Relaxed structures from a DFT study of gaseous MgS; name: magnesium monosulfide

They can include metastable forms and fragments. An ion may have rearranged or come apart. Learned potentials proposed many of the starting structures.

The neutral form of MgS (1 Mg and 1 S atoms, singlet), relaxed in ωB97X-D3(BJ):
2
pbc="F F F"
Mg 0.863 -0.189 -0.585
S -0.863 0.189 0.585

The cation of MgS (1 Mg and 1 S atoms, charge +1, doublet), relaxed in ωB97X-D3(BJ):
2
pbc="F F F"
Mg 0.905 -0.192 -0.616
S -0.905 0.192 0.616

The anion of MgS (1 Mg and 1 S atoms, charge -1, doublet), relaxed in ωB97X-D3(BJ):
2
pbc="F F F"
Mg 0.898 -0.2 -0.6
S -0.898 0.2 0.6
